Relaxed structures: Ibam SiS2(010) on P4mm BaTiO3(100)

1 cell of SiS2(010) on 2 of BaTiO3(100), with [100] along [011]; the film is strained by +3.0% and +1.1% in the plane and −2.5% along its normal. The learned potential PET-MAD placed the film on the substrate, for up to three pairs of terminations. DFT then relaxed up to 6 Å on each side of the interface, with the rest of the substrate held and the rest of the film rigid, and the same atoms of each slab alone.

The strained slab of Ibam SiS2(010) alone (16 S and 8 Si atoms), relaxed in r2SCAN+rVV10:
24
Lattice="3.9762 4.0379 0 -3.9762 4.0379 0 0 0 30.24" pbc="T T F"
S 1.898 5.705 6.943
S -1.715 6.124 6.953
Si 2.083 3.899 8.082
Si 0.095 5.918 8.082
S 0.269 4.1 9.204
S -0.073 7.74 9.198
S -1.728 2.073 11.708
S -2.05 5.736 11.708
Si 0.1 1.886 12.811
Si -1.891 3.904 12.809
S -0.067 3.715 13.915
S -3.717 4.093 13.91
S 1.926 5.736 16.334
S -1.728 6.111 16.335
Si 2.086 3.904 17.436
Si 0.1 5.924 17.437
S 0.259 4.093 18.536
S -0.067 7.753 18.541
S -1.72 2.083 21.039
S -2.064 5.721 21.038
Si 0.095 1.881 22.158
Si -1.893 3.901 22.158
S -0.09 3.689 23.297
S -3.703 4.109 23.288

The interface (10 Ba, 30 O, 16 S, 8 Si and 10 Ti atoms), relaxed in r2SCAN+rVV10:
74
Lattice="3.9762 4.0379 0 -3.9762 4.0379 0 0 0 50.4" pbc="T T F"
O 0.096 1.929 6.601
O -1.941 3.887 6.623
O 2.035 3.887 6.623
O 0.096 5.967 6.601
Ti -2.064 2.096 6.733
Ti 1.912 2.096 6.733
Ba -0.019 4.047 8.534
Ba 3.957 4.047 8.534
O -1.966 6.004 8.613
O 2.011 6.004 8.613
O 0.048 1.962 10.601
Ti -2.057 2.101 10.619
Ti 1.919 2.101 10.619
O -1.969 3.935 10.603
O 2.007 3.935 10.603
O 0.048 6 10.601
Ba 0 0.013 12.587
Ba 0 4.051 12.587
O -1.988 6.012 12.587
O 1.988 6.012 12.587
O 0 1.974 14.575
Ti -1.988 2.087 14.575
Ti 1.988 2.087 14.575
O -1.988 3.953 14.575
O 1.988 3.953 14.575
O 0 6.012 14.575
Ba 0 0.013 16.563
Ba 0 4.051 16.563
O -1.988 6.012 16.563
O 1.988 6.012 16.563
O 0 1.974 18.551
Ti -1.988 2.087 18.551
Ti 1.988 2.087 18.551
O -1.988 3.953 18.551
O 1.988 3.953 18.551
O 0 6.012 18.551
Ba -0.002 0.011 20.516
Ba -0.002 4.049 20.516
O -1.986 6.012 20.52
O 1.99 6.012 20.522
O 0.006 1.979 22.548
O 0.008 6.021 22.549
Ti -2.001 2.074 22.576
Ti 1.975 2.074 22.575
O -1.986 3.97 22.556
O 1.991 3.971 22.557
Ba -0.006 0.018 24.431
Ba -0.006 4.056 24.426
O -1.983 6.007 24.461
O 1.995 6.01 24.469
S 0.281 2.311 27.603
S -0.051 5.936 27.592
Si 0.118 4.126 28.738
Si -1.869 6.146 28.711
S 1.954 3.937 29.825
S -1.714 4.324 29.833
S -0.039 1.923 32.259
S 0.283 6.336 32.259
Si -1.866 2.111 33.361
Si -3.856 4.128 33.36
S -2.032 3.94 34.465
S 2.27 4.318 34.461
S 0.283 2.298 36.885
S -0.039 5.961 36.885
Si 0.12 4.128 37.986
Si -1.866 6.149 37.988
S 1.944 3.94 39.092
S -1.707 4.318 39.087
S -0.054 1.908 41.589
S 0.291 6.345 41.59
Si -1.87 2.106 42.708
Si -3.859 4.126 42.709
S -2.055 3.913 43.848
S 2.284 4.333 43.839
